Relaxed structures from a DFT study of the etch step *Ga + *AsH2 + HCl(g) → *Ga-Cl + AsH3(g) (HCl turning AsH2 into AsH3; once the site has reacted with 1 HCl) on GaAs(110), with one OH on each top Ga and one H on each top As

They can include metastable forms and reference structures, such as a clean host or a free molecule. Learned potentials proposed many of the starting structures, and made any amorphous part.

A slab (As30Ga30H24O12), relaxed in r2SCAN+rVV10 with the first 42 atoms held:
96
Lattice="11.9803 0 0 0 11.2952 0 0 0 25" pbc="T T F"
H 0.693 4.458 6.005
H 4.683 4.457 6.003
H 8.671 4.458 6
H 0.688 10.106 6.002
H 4.677 10.106 6
H 8.676 10.107 6.001
O 3.862 4.509 6.504
O 7.853 4.507 6.505
O 11.853 4.505 6.507
O 3.858 10.156 6.505
O 7.857 10.155 6.505
O 11.848 10.156 6.504
H 2.028 2.266 6.864
H 6.022 2.264 6.863
H 10.014 2.266 6.864
H 2.027 7.912 6.863
H 6.022 7.912 6.863
H 10.016 7.911 6.863
Ga 0.007 5.607 7.942
Ga 4 5.609 7.94
Ga 7.993 5.608 7.941
Ga 0.006 11.257 7.94
Ga 3.999 11.257 7.94
Ga 7.994 11.256 7.94
As 2.003 1.36 8.065
As 5.997 1.359 8.065
As 9.991 1.36 8.066
As 2.004 7.007 8.065
As 5.997 7.007 8.065
As 9.991 7.006 8.065
Ga 1.995 2.848 10.015
Ga 5.989 2.847 10.014
Ga 9.982 2.848 10.015
As 0 4.254 9.992
As 3.993 4.253 9.988
As 7.986 4.253 9.988
Ga 1.995 8.495 10.015
Ga 5.989 8.495 10.014
Ga 9.983 8.493 10.014
As -0.001 9.901 9.988
As 3.993 9.901 9.988
As 7.987 9.9 9.988
Ga 0 0.001 11.992
Ga 3.993 0.002 11.993
Ga 7.985 0.002 11.991
As 1.996 1.416 11.993
As 5.99 1.415 11.993
As 9.984 1.416 11.992
Ga 3.993 5.648 11.993
Ga 7.986 5.649 11.992
Ga 11.979 5.649 11.995
As 1.997 7.062 11.994
As 5.99 7.065 11.994
As 9.983 7.064 11.993
Ga 1.995 2.846 13.973
Ga 5.988 2.847 13.972
Ga 9.983 2.845 13.972
As -0.001 4.251 13.999
As 3.993 4.253 13.999
As 7.987 4.251 13.995
Ga 1.996 8.492 13.974
Ga 5.989 8.496 13.971
Ga 9.98 8.494 13.971
As 0 9.898 13.996
As 3.993 9.899 13.997
As 7.986 9.902 13.997
As 2.005 1.356 15.922
As 5.996 1.359 15.921
As 9.994 1.359 15.921
As 2.004 7.004 15.922
As 5.997 7.01 15.919
As 9.988 7.005 15.921
Ga 0.003 5.608 16.047
Ga 4 5.609 16.048
Ga 7.989 5.607 16.042
Ga 0.007 11.252 16.043
Ga 4.001 11.252 16.046
Ga 7.993 11.258 16.045
H 2.027 2.26 17.125
H 6.02 2.266 17.122
H 10.019 2.265 17.122
H 2.022 7.911 17.121
H 6.029 7.914 17.121
H 10.012 7.909 17.124
O 3.874 4.512 17.487
O 7.839 4.505 17.477
O 11.845 4.505 17.481
O 3.868 10.15 17.48
O 11.848 10.144 17.473
O 7.853 10.161 17.483
H 4.704 4.447 17.97
H 0.684 4.459 17.985
H 8.655 4.45 17.984
H 0.68 10.109 17.988
H 4.689 10.103 17.981
H 8.678 10.095 17.974

A slab (As30ClGa30H25O12), relaxed in r2SCAN+rVV10 with the first 42 atoms held:
98
Lattice="11.9803 0 0 0 11.2952 0 0 0 25" pbc="T T F"
H 0.693 4.458 6.005
H 4.683 4.457 6.003
H 8.671 4.458 6
H 0.688 10.106 6.002
H 4.677 10.106 6
H 8.676 10.107 6.001
O 3.862 4.509 6.504
O 7.853 4.507 6.505
O 11.853 4.505 6.507
O 3.858 10.156 6.505
O 7.857 10.155 6.505
O 11.848 10.156 6.504
H 2.028 2.266 6.864
H 6.022 2.264 6.863
H 10.014 2.266 6.864
H 2.027 7.912 6.863
H 6.022 7.912 6.863
H 10.016 7.911 6.863
Ga 0.007 5.607 7.942
Ga 4 5.609 7.94
Ga 7.993 5.608 7.941
Ga 0.006 11.257 7.94
Ga 3.999 11.257 7.94
Ga 7.994 11.256 7.94
As 2.003 1.36 8.065
As 5.997 1.359 8.065
As 9.991 1.36 8.066
As 2.004 7.007 8.065
As 5.997 7.007 8.065
As 9.991 7.006 8.065
Ga 1.995 2.848 10.015
Ga 5.989 2.847 10.014
Ga 9.982 2.848 10.015
As 0 4.254 9.992
As 3.993 4.253 9.988
As 7.986 4.253 9.988
Ga 1.995 8.495 10.015
Ga 5.989 8.495 10.014
Ga 9.983 8.493 10.014
As -0.001 9.901 9.988
As 3.993 9.901 9.988
As 7.987 9.9 9.988
Ga 8.011 5.703 11.944
As 1.998 1.389 11.983
As 5.992 1.398 12.014
As 9.975 1.386 11.977
Ga 0 5.63 12.003
Ga 3.969 5.696 11.955
As 1.971 7.082 11.98
As 5.988 7.074 11.989
As 10.012 7.082 11.99
Ga 3.995 11.279 12.027
Ga 7.986 11.264 12.037
Ga 11.974 11.278 11.998
Ga 5.988 3.011 13.838
Ga 2.034 2.823 13.944
Ga 9.942 2.821 13.933
As 3.954 4.309 13.932
As 8.022 4.304 13.904
As 11.977 4.176 13.974
Ga 5.987 8.422 14.027
Ga 1.974 8.516 13.954
Ga 10.004 8.465 14.006
As 11.968 9.931 14.027
As 7.982 9.845 14.066
As 4.006 9.867 14.055
As 1.952 6.987 15.835
As 2.091 1.39 15.934
As 9.9 1.39 15.921
Cl 6.002 2.263 15.945
As 5.982 6.863 15.949
As 10.019 6.932 15.921
Ga 0.005 0.088 16.037
Ga 0.023 5.531 16
Ga 8.048 5.531 16.019
Ga 3.905 5.555 16.05
Ga 3.762 10.921 16.279
Ga 8.279 10.867 16.301
H 2.065 2.302 17.127
H 9.901 2.317 17.107
H 9.983 7.819 17.132
H 1.883 7.857 17.057
H 6.015 7.744 17.172
O 8.291 4.45 17.447
O 0.345 4.477 17.448
As 6.01 10.944 17.36
H 7.563 3.824 17.534
O 3.694 4.509 17.505
O 9.046 9.772 17.514
O 2.779 9.911 17.468
O 11.833 10.336 17.511
H 9.996 9.947 17.656
H 2.772 4.538 17.795
H 0.736 10.045 17.786
H 11.552 4.35 18.006
H 3.325 9.422 18.09
H 5.998 9.752 18.296
H 5.989 0.708 18.422

A slab (As30ClGa30H25O12), relaxed in r2SCAN+rVV10 with the first 42 atoms held:
98
Lattice="11.9803 0 0 0 11.2952 0 0 0 25" pbc="T T F"
H 0.693 4.458 6.005
H 4.683 4.457 6.003
H 8.671 4.458 6
H 0.688 10.106 6.002
H 4.677 10.106 6
H 8.676 10.107 6.001
O 3.862 4.509 6.504
O 7.853 4.507 6.505
O 11.853 4.505 6.507
O 3.858 10.156 6.505
O 7.857 10.155 6.505
O 11.848 10.156 6.504
H 2.028 2.266 6.864
H 6.022 2.264 6.863
H 10.014 2.266 6.864
H 2.027 7.912 6.863
H 6.022 7.912 6.863
H 10.016 7.911 6.863
Ga 0.007 5.607 7.942
Ga 4 5.609 7.94
Ga 7.993 5.608 7.941
Ga 0.006 11.257 7.94
Ga 3.999 11.257 7.94
Ga 7.994 11.256 7.94
As 2.003 1.36 8.065
As 5.997 1.359 8.065
As 9.991 1.36 8.066
As 2.004 7.007 8.065
As 5.997 7.007 8.065
As 9.991 7.006 8.065
Ga 1.995 2.848 10.015
Ga 5.989 2.847 10.014
Ga 9.982 2.848 10.015
As 0 4.254 9.992
As 3.993 4.253 9.988
As 7.986 4.253 9.988
Ga 1.995 8.495 10.015
Ga 5.989 8.495 10.014
Ga 9.983 8.493 10.014
As -0.001 9.901 9.988
As 3.993 9.901 9.988
As 7.987 9.9 9.988
Ga 3.968 5.709 11.941
Ga 8.011 5.699 11.947
As 1.994 1.387 11.981
As 5.996 1.396 12.022
As 9.978 1.389 11.98
Ga 11.976 5.63 12.001
As 1.966 7.085 11.98
As 5.992 7.078 11.989
As 10.009 7.082 11.995
Ga 3.994 11.283 12.025
Ga 7.995 11.262 12.038
Ga 11.971 11.272 12.002
Ga 5.981 3.027 13.834
Ga 2.021 2.824 13.939
Ga 9.95 2.821 13.939
As 3.943 4.314 13.906
As 8.023 4.301 13.912
As 11.975 4.186 13.973
Ga 5.997 8.441 14.017
Ga 10.01 8.438 14.033
Ga 1.976 8.515 13.957
As 4.007 9.868 14.049
As 11.965 9.922 14.03
As 8.001 9.847 14.068
As 1.95 6.995 15.846
As 2.088 1.382 15.924
As 9.915 1.412 15.941
As 5.996 6.885 15.928
Ga 0.001 0.082 16.039
Cl 5.916 2.319 15.985
Ga 0.052 5.49 16.04
Ga 8.047 5.527 16.032
Ga 3.911 5.591 15.995
As 10.041 6.895 15.953
Ga 3.764 10.916 16.273
Ga 8.299 10.883 16.298
H 2.059 2.288 17.122
H 9.951 2.34 17.125
H 1.919 7.875 17.061
H 6.003 7.758 17.157
H 9.999 7.787 17.159
As 6.021 10.95 17.345
H 7.491 3.717 17.368
O 0.278 4.366 17.433
O 8.146 4.419 17.449
O 3.554 4.555 17.444
O 9.048 9.764 17.498
O 2.791 9.917 17.477
O 11.834 10.321 17.506
H 4.211 3.862 17.56
H 1.195 4.411 17.738
H 9.995 9.936 17.657
H 0.737 10.043 17.792
H 3.341 9.44 18.107
H 6.023 9.743 18.26
H 5.998 0.692 18.43

A slab (As30ClGa30H25O12), relaxed in r2SCAN+rVV10 with the first 42 atoms held:
98
Lattice="11.9803 0 0 0 11.2952 0 0 0 25" pbc="T T F"
H 0.693 4.458 6.005
H 4.683 4.457 6.003
H 8.671 4.458 6
H 0.688 10.106 6.002
H 4.677 10.106 6
H 8.676 10.107 6.001
O 3.862 4.509 6.504
O 7.853 4.507 6.505
O 11.853 4.505 6.507
O 3.858 10.156 6.505
O 7.857 10.155 6.505
O 11.848 10.156 6.504
H 2.028 2.266 6.864
H 6.022 2.264 6.863
H 10.014 2.266 6.864
H 2.027 7.912 6.863
H 6.022 7.912 6.863
H 10.016 7.911 6.863
Ga 0.007 5.607 7.942
Ga 4 5.609 7.94
Ga 7.993 5.608 7.941
Ga 0.006 11.257 7.94
Ga 3.999 11.257 7.94
Ga 7.994 11.256 7.94
As 2.003 1.36 8.065
As 5.997 1.359 8.065
As 9.991 1.36 8.066
As 2.004 7.007 8.065
As 5.997 7.007 8.065
As 9.991 7.006 8.065
Ga 1.995 2.848 10.015
Ga 5.989 2.847 10.014
Ga 9.982 2.848 10.015
As 0 4.254 9.992
As 3.993 4.253 9.988
As 7.986 4.253 9.988
Ga 1.995 8.495 10.015
Ga 5.989 8.495 10.014
Ga 9.983 8.493 10.014
As -0.001 9.901 9.988
As 3.993 9.901 9.988
As 7.987 9.9 9.988
Ga 3.968 5.711 11.938
Ga 8.009 5.702 11.945
As 1.994 1.384 11.979
As 5.997 1.392 12.016
As 9.979 1.389 11.982
Ga 11.976 5.634 12
As 1.965 7.088 11.985
As 5.991 7.079 11.987
As 10.009 7.084 11.998
Ga 3.994 11.279 12.024
Ga 7.995 11.261 12.036
Ga 11.971 11.27 12.009
Ga 5.984 3.019 13.826
Ga 2.023 2.836 13.925
Ga 9.949 2.834 13.932
As 3.951 4.311 13.895
As 8.019 4.305 13.908
As 11.977 4.194 13.973
Ga 5.991 8.437 14.019
Ga 9.996 8.432 14.044
Ga 1.994 8.503 13.977
As 4.01 9.875 14.048
As 11.967 9.904 14.042
As 7.994 9.847 14.065
As 2.102 1.396 15.907
As 9.887 1.417 15.931
As 5.991 6.883 15.931
As 1.967 6.986 15.87
Ga 0 0.12 15.982
Cl 5.926 2.291 15.966
Ga 0.064 5.489 16.048
Ga 8.035 5.522 16.033
Ga 3.917 5.573 15.99
As 10.039 6.878 15.958
Ga 3.744 10.881 16.292
Ga 8.254 10.885 16.296
H 2.038 2.31 17.099
H 9.941 2.352 17.11
H 2.021 7.84 17.103
H 5.978 7.751 17.162
H 9.996 7.754 17.175
H 7.474 3.712 17.367
O 0.275 4.349 17.433
O 8.142 4.402 17.441
O 3.567 4.511 17.421
As 6 10.917 17.365
H 4.226 3.816 17.519
O 2.923 9.812 17.501
O 9.079 9.781 17.47
H 1.958 9.939 17.526
H 10.042 9.91 17.503
O 0.007 10.293 17.457
H 1.187 4.402 17.751
H 6.007 9.726 18.291
H 11.973 10.784 18.287
H 5.996 0.683 18.426

A slab (As30ClGa30H25O12), relaxed in r2SCAN+rVV10 with the first 42 atoms held:
98
Lattice="11.9803 0 0 0 11.2952 0 0 0 27.5" pbc="T T F"
H 0.693 4.458 6.005
H 4.683 4.457 6.003
H 8.671 4.458 6
H 0.688 10.106 6.002
H 4.677 10.106 6
H 8.676 10.107 6.001
O 3.862 4.509 6.504
O 7.853 4.507 6.505
O 11.853 4.505 6.507
O 3.858 10.156 6.504
O 7.857 10.155 6.505
O 11.848 10.156 6.504
H 2.028 2.266 6.864
H 6.022 2.264 6.863
H 10.014 2.266 6.864
H 2.027 7.912 6.863
H 6.022 7.912 6.863
H 10.016 7.911 6.863
Ga 0.007 5.607 7.942
Ga 4 5.609 7.94
Ga 7.993 5.608 7.94
Ga 0.006 11.257 7.94
Ga 3.999 11.257 7.94
Ga 7.994 11.256 7.94
As 2.003 1.36 8.065
As 5.997 1.359 8.065
As 9.991 1.36 8.066
As 2.004 7.007 8.065
As 5.997 7.007 8.065
As 9.991 7.006 8.065
Ga 1.995 2.848 10.015
Ga 5.989 2.847 10.014
Ga 9.982 2.848 10.015
As 0 4.254 9.992
As 3.993 4.253 9.988
As 7.986 4.253 9.988
Ga 1.995 8.495 10.015
Ga 5.989 8.495 10.014
Ga 9.983 8.493 10.014
As -0.001 9.901 9.988
As 3.993 9.901 9.988
As 7.987 9.9 9.988
Ga 8.012 5.703 11.943
As 1.999 1.388 11.982
As 5.993 1.397 12.013
As 9.976 1.387 11.976
Ga -0.001 5.629 12.003
Ga 3.97 5.695 11.956
As 1.972 7.08 11.98
As 5.989 7.076 11.991
As 10.012 7.082 11.989
Ga 3.996 11.279 12.028
Ga 7.985 11.264 12.036
Ga 11.975 11.277 11.997
Ga 5.987 3.01 13.837
Ga 2.034 2.822 13.944
Ga 9.944 2.819 13.934
As 3.955 4.309 13.933
As 8.022 4.301 13.902
As 11.976 4.174 13.974
Ga 5.989 8.422 14.028
Ga 1.976 8.513 13.955
Ga 10.004 8.464 14.005
As 11.971 9.929 14.026
As 7.984 9.846 14.067
As 4.008 9.864 14.056
As 1.953 6.983 15.835
As 2.094 1.389 15.933
As 9.905 1.39 15.922
Cl 6.004 2.256 15.944
As 5.985 6.864 15.949
As 10.019 6.931 15.92
Ga 0.008 0.087 16.036
Ga 0.021 5.529 16.001
Ga 8.049 5.528 16.017
Ga 3.907 5.555 16.051
Ga 3.764 10.917 16.279
Ga 8.283 10.867 16.301
H 2.066 2.299 17.128
H 9.906 2.316 17.108
H 9.984 7.816 17.133
H 1.881 7.856 17.052
H 6.026 7.744 17.173
O 8.295 4.448 17.445
O 0.344 4.475 17.449
As 6.012 10.94 17.362
H 7.566 3.823 17.532
O 3.705 4.511 17.508
O 9.05 9.774 17.516
O 2.781 9.908 17.468
O 11.834 10.336 17.51
H 10 9.947 17.657
H 2.783 4.53 17.798
H 0.737 10.044 17.783
H 11.551 4.351 18.009
H 3.328 9.423 18.092
H 6.001 9.748 18.298
H 5.989 0.704 18.424

A slab (As30Cl2Ga30H26O12), relaxed in r2SCAN+rVV10 with the first 42 atoms held:
100
Lattice="11.9803 0 0 0 11.2952 0 0 0 27.5" pbc="T T F"
H 0.693 4.458 6.005
H 4.683 4.457 6.003
H 8.671 4.458 6
H 0.688 10.106 6.002
H 4.677 10.106 6
H 8.676 10.107 6.001
O 3.862 4.509 6.504
O 7.853 4.507 6.505
O 11.853 4.505 6.507
O 3.858 10.156 6.504
O 7.857 10.155 6.505
O 11.848 10.156 6.504
H 2.028 2.266 6.864
H 6.022 2.264 6.863
H 10.014 2.266 6.864
H 2.027 7.912 6.863
H 6.022 7.912 6.863
H 10.016 7.911 6.863
Ga 0.007 5.607 7.942
Ga 4 5.609 7.94
Ga 7.993 5.608 7.94
Ga 0.006 11.257 7.94
Ga 3.999 11.257 7.94
Ga 7.994 11.256 7.94
As 2.003 1.36 8.065
As 5.997 1.359 8.065
As 9.991 1.36 8.066
As 2.004 7.007 8.065
As 5.997 7.007 8.065
As 9.991 7.006 8.065
Ga 1.995 2.848 10.015
Ga 5.989 2.847 10.014
Ga 9.982 2.848 10.015
As 0 4.254 9.992
As 3.993 4.253 9.988
As 7.986 4.253 9.988
Ga 1.995 8.495 10.015
Ga 5.989 8.495 10.014
Ga 9.983 8.493 10.014
As -0.001 9.901 9.988
As 3.993 9.901 9.988
As 7.987 9.9 9.988
Ga 8.01 5.711 11.936
Ga -0.001 0.006 11.981
As 2.003 1.399 11.985
As 6.007 1.393 12.016
As 9.947 1.359 11.957
Ga 11.965 5.638 12.003
Ga 3.993 5.691 11.961
As 1.979 7.059 11.976
As 6 7.087 12
As 10.001 7.103 12
Ga 4.003 11.289 12.022
Ga 7.966 11.188 12.085
Ga 2.026 2.843 13.938
Ga 9.922 2.827 13.872
Ga 6.003 2.982 13.866
As 3.968 4.295 13.943
As 8.016 4.315 13.913
Ga 9.879 8.605 13.941
As 11.957 4.183 13.987
Ga 1.981 8.468 13.958
Ga 6.127 8.491 14.009
As 4.033 9.804 14.006
As 11.978 9.891 13.967
As 7.974 10.063 14.251
As 9.976 7.055 15.825
Ga 0.042 0.057 15.908
As 2.121 1.371 15.912
As 1.93 6.933 15.862
As 5.994 6.877 15.923
As 10.033 1.5 15.959
Cl 6.075 2.318 16.021
Ga 3.934 5.545 16.048
Ga 8.07 5.565 16.021
Ga 11.893 5.57 16.003
Ga 3.788 10.87 16.176
H 10.512 2.549 16.935
H 2.068 2.231 17.144
H 1.858 7.814 17.079
H 9.986 7.874 17.088
H 6.021 7.726 17.171
Ga 8.36 0.5 17.416
As 6.019 10.964 17.447
O 3.79 4.493 17.512
O 8.585 4.613 17.47
O 11.882 4.577 17.519
O 2.844 9.948 17.464
O 11.791 10.345 17.454
H 7.968 3.942 17.783
H 0.643 10.01 17.815
H 2.926 4.6 17.925
H 10.984 4.551 17.88
H 3.359 9.259 17.895
H 10.466 10.259 17.929
O 9.426 10.274 18.165
H 6.087 9.676 18.252
H 5.577 0.524 18.606
H 9.364 10.339 19.127
Cl 8.338 1.718 19.256

A slab (As30Cl2Ga30H26O12), relaxed in r2SCAN+rVV10 with the first 42 atoms held:
100
Lattice="11.9803 0 0 0 11.2952 0 0 0 27.5" pbc="T T F"
H 0.693 4.458 6.005
H 4.683 4.457 6.003
H 8.671 4.458 6
H 0.688 10.106 6.002
H 4.677 10.106 6
H 8.676 10.107 6.001
O 3.862 4.509 6.504
O 7.853 4.507 6.505
O 11.853 4.505 6.507
O 3.858 10.156 6.504
O 7.857 10.155 6.505
O 11.848 10.156 6.504
H 2.028 2.266 6.864
H 6.022 2.264 6.863
H 10.014 2.266 6.864
H 2.027 7.912 6.863
H 6.022 7.912 6.863
H 10.016 7.911 6.863
Ga 0.007 5.607 7.942
Ga 4 5.609 7.94
Ga 7.993 5.608 7.94
Ga 0.006 11.257 7.94
Ga 3.999 11.257 7.94
Ga 7.994 11.256 7.94
As 2.003 1.36 8.065
As 5.997 1.359 8.065
As 9.991 1.36 8.066
As 2.004 7.007 8.065
As 5.997 7.007 8.065
As 9.991 7.006 8.065
Ga 1.995 2.848 10.015
Ga 5.989 2.847 10.014
Ga 9.982 2.848 10.015
As 0 4.254 9.992
As 3.993 4.253 9.988
As 7.986 4.253 9.988
Ga 1.995 8.495 10.015
Ga 5.989 8.495 10.014
Ga 9.983 8.493 10.014
As -0.001 9.901 9.988
As 3.993 9.901 9.988
As 7.987 9.9 9.988
Ga 8.013 5.707 11.944
As 2.001 1.386 11.979
As 5.988 1.397 12.01
As 9.979 1.386 11.979
Ga 0.002 5.63 12.003
Ga 3.966 5.694 11.955
As 1.97 7.084 11.991
As 5.986 7.074 11.99
As 10.013 7.086 11.989
Ga 0 11.275 12
Ga 3.991 11.269 12.032
Ga 7.984 11.275 12.025
Ga 6.002 3.012 13.83
Ga 2.037 2.811 13.944
Ga 9.947 2.813 13.94
As 3.961 4.294 13.922
As 8.033 4.313 13.908
As 0.003 4.165 13.963
Ga 5.97 8.429 14.022
Ga 1.979 8.486 13.995
Ga 10.015 8.496 13.985
As 7.972 9.847 14.05
As 0.003 9.936 14.035
As 3.994 9.871 14.068
As 2.073 1.402 15.946
As 9.887 1.39 15.94
Cl 6.062 2.267 15.93
As 1.952 6.944 15.887
As 5.975 6.872 15.941
As 10.032 6.938 15.871
Ga 0.007 5.494 16.002
Ga 3.915 5.528 16.034
Ga 8.043 5.549 16.024
Ga 0 0.091 16.052
Ga 8.165 10.961 16.233
Ga 3.699 10.887 16.315
H 2.03 2.329 17.127
H 9.857 2.32 17.119
H 1.968 7.808 17.114
H 10.133 7.779 17.111
H 5.962 7.75 17.168
O 0.11 4.41 17.448
O 3.827 4.409 17.448
As 5.954 10.972 17.372
O 8.383 4.524 17.472
O 2.949 9.75 17.497
O 9.132 9.931 17.485
O 0.182 10.307 17.501
H 7.667 3.911 17.674
H 2.002 9.922 17.656
H 8.621 9.19 17.829
H 11.304 9.999 17.817
H 11.257 4.358 17.929
H 3.05 4.59 17.988
H 5.981 9.781 18.307
H 5.997 0.744 18.421
H 9.152 10.967 18.731
Cl 9.058 0.643 19.652

A slab (As30Cl2Ga30H26O12), relaxed in r2SCAN+rVV10 with the first 42 atoms held:
100
Lattice="11.9803 0 0 0 11.2952 0 0 0 27.5" pbc="T T F"
H 0.693 4.458 6.005
H 4.683 4.457 6.003
H 8.671 4.458 6
H 0.688 10.106 6.002
H 4.677 10.106 6
H 8.676 10.107 6.001
O 3.862 4.509 6.504
O 7.853 4.507 6.505
O 11.853 4.505 6.507
O 3.858 10.156 6.504
O 7.857 10.155 6.505
O 11.848 10.156 6.504
H 2.028 2.266 6.864
H 6.022 2.264 6.863
H 10.014 2.266 6.864
H 2.027 7.912 6.863
H 6.022 7.912 6.863
H 10.016 7.911 6.863
Ga 0.007 5.607 7.942
Ga 4 5.609 7.94
Ga 7.993 5.608 7.94
Ga 0.006 11.257 7.94
Ga 3.999 11.257 7.94
Ga 7.994 11.256 7.94
As 2.003 1.36 8.065
As 5.997 1.359 8.065
As 9.991 1.36 8.066
As 2.004 7.007 8.065
As 5.997 7.007 8.065
As 9.991 7.006 8.065
Ga 1.995 2.848 10.015
Ga 5.989 2.847 10.014
Ga 9.982 2.848 10.015
As 0 4.254 9.992
As 3.993 4.253 9.988
As 7.986 4.253 9.988
Ga 1.995 8.495 10.015
Ga 5.989 8.495 10.014
Ga 9.983 8.493 10.014
As -0.001 9.901 9.988
As 3.993 9.901 9.988
As 7.987 9.9 9.988
As 2 1.387 11.979
As 5.992 1.409 12.024
As 9.975 1.388 11.981
Ga 11.978 5.626 12.004
Ga 3.962 5.695 11.954
Ga 8.02 5.698 11.95
As 1.967 7.084 11.984
As 5.988 7.063 11.986
As 10.013 7.085 11.989
Ga 3.997 11.281 12.026
Ga 7.982 11.275 12.021
Ga 11.974 11.278 11.999
Ga 6.001 3.04 13.842
Ga 2.037 2.81 13.947
As 3.951 4.31 13.93
As 8.049 4.314 13.926
Ga 9.951 2.79 13.963
As -0.001 4.157 13.964
Ga 5.97 8.414 14.017
Ga 1.964 8.515 13.964
Ga 10.023 8.476 13.999
As 7.97 9.83 14.026
As 11.969 9.948 14.033
As 4 9.868 14.051
As 1.953 6.984 15.845
As 2.051 1.386 15.939
As 5.984 6.866 15.948
As 10.061 6.948 15.913
As 9.908 1.352 15.965
Cl 6.026 2.361 15.974
Ga 0.037 5.507 15.984
Ga 3.901 5.552 16.049
Ga 8.072 5.559 16.043
Ga 11.977 0.012 16.122
Ga 8.173 10.94 16.197
Ga 3.744 10.948 16.258
H 2.077 2.304 17.127
H 9.832 2.275 17.148
H 1.875 7.839 17.073
H 10.193 7.841 17.112
H 5.978 7.768 17.161
As 5.969 11.067 17.338
O 0.327 4.442 17.426
O 2.878 9.836 17.443
O 8.99 9.778 17.401
O 3.711 4.5 17.5
O 8.367 4.516 17.486
O 0.057 10.184 17.516
H 7.653 3.887 17.638
H 8.389 9.102 17.732
H 0.994 10.022 17.723
H 2.801 4.545 17.822
H 11.535 4.336 17.992
H 3.44 9.518 18.155
H 5.978 9.857 18.259
H 5.998 0.815 18.411
H 9.219 10.724 18.642
Cl 9.153 0.403 19.581

A slab (As30Cl2Ga30H26O12), relaxed in r2SCAN+rVV10 with the first 42 atoms held:
100
Lattice="11.9803 0 0 0 11.2952 0 0 0 27.5" pbc="T T F"
H 0.693 4.458 6.005
H 4.683 4.457 6.003
H 8.671 4.458 6
H 0.688 10.106 6.002
H 4.677 10.106 6
H 8.676 10.107 6.001
O 3.862 4.509 6.504
O 7.853 4.507 6.505
O 11.853 4.505 6.507
O 3.858 10.156 6.504
O 7.857 10.155 6.505
O 11.848 10.156 6.504
H 2.028 2.266 6.864
H 6.022 2.264 6.863
H 10.014 2.266 6.864
H 2.027 7.912 6.863
H 6.022 7.912 6.863
H 10.016 7.911 6.863
Ga 0.007 5.607 7.942
Ga 4 5.609 7.94
Ga 7.993 5.608 7.94
Ga 0.006 11.257 7.94
Ga 3.999 11.257 7.94
Ga 7.994 11.256 7.94
As 2.003 1.36 8.065
As 5.997 1.359 8.065
As 9.991 1.36 8.066
As 2.004 7.007 8.065
As 5.997 7.007 8.065
As 9.991 7.006 8.065
Ga 1.995 2.848 10.015
Ga 5.989 2.847 10.014
Ga 9.982 2.848 10.015
As 0 4.254 9.992
As 3.993 4.253 9.988
As 7.986 4.253 9.988
Ga 1.995 8.495 10.015
Ga 5.989 8.495 10.014
Ga 9.983 8.493 10.014
As -0.001 9.901 9.988
As 3.993 9.901 9.988
As 7.987 9.9 9.988
Ga 3.98 0.006 11.968
As 1.982 1.396 11.979
As 6.003 1.367 11.961
As 9.991 1.393 11.986
Ga 3.994 5.706 11.965
Ga 7.993 5.656 11.986
Ga 11.959 5.672 11.979
As 1.983 7.083 11.997
As 6.012 7.098 12.001
As 9.972 7.088 12.01
Ga 11.972 11.247 12.023
Ga 8.023 11.252 12.072
Ga 5.939 2.952 13.775
Ga 1.983 2.918 13.873
Ga 9.944 2.868 13.914
As 4.015 9.867 13.936
As 3.963 4.32 13.963
As 7.958 4.266 13.987
As 11.95 4.257 13.953
Ga 2.006 8.45 14.031
Ga 6.051 8.513 14.008
As 11.958 9.823 14.031
Ga 9.969 8.305 14.152
As 8.053 9.898 14.177
Cl 5.783 1.584 15.68
As 2.05 1.473 15.84
Ga 3.964 0.002 15.857
Ga 0.063 0.096 15.887
As 10.01 1.447 15.903
As 6.045 7.024 15.904
Ga 11.882 5.55 16.027
As 1.986 6.915 15.952
Ga 4.073 5.628 16.062
Ga 8.045 5.58 16.09
As 9.982 7.001 16.211
Ga 8.37 10.996 16.423
H 2 2.331 17.072
H 10.146 2.369 17.083
H 1.983 7.851 17.135
H 5.979 7.944 17.095
H 9.617 8.843 17.226
O 0.103 4.251 17.298
O 4.35 10.315 17.312
O 7.797 4.386 17.427
O 9.604 9.817 17.442
O 4.557 4.614 17.481
H 10.601 10.065 17.549
O 0.063 10.381 17.459
H 6.851 4.295 17.614
H 3.948 3.932 17.782
H 11.673 4.504 18.131
H 4.05 10.747 18.12
H 0.442 10.836 18.217
As 7.03 0.155 18.411
H 6.972 10.008 18.865
H 5.224 1.244 18.962
H 8.305 0.437 19.19
Cl 3.989 1.68 19.291
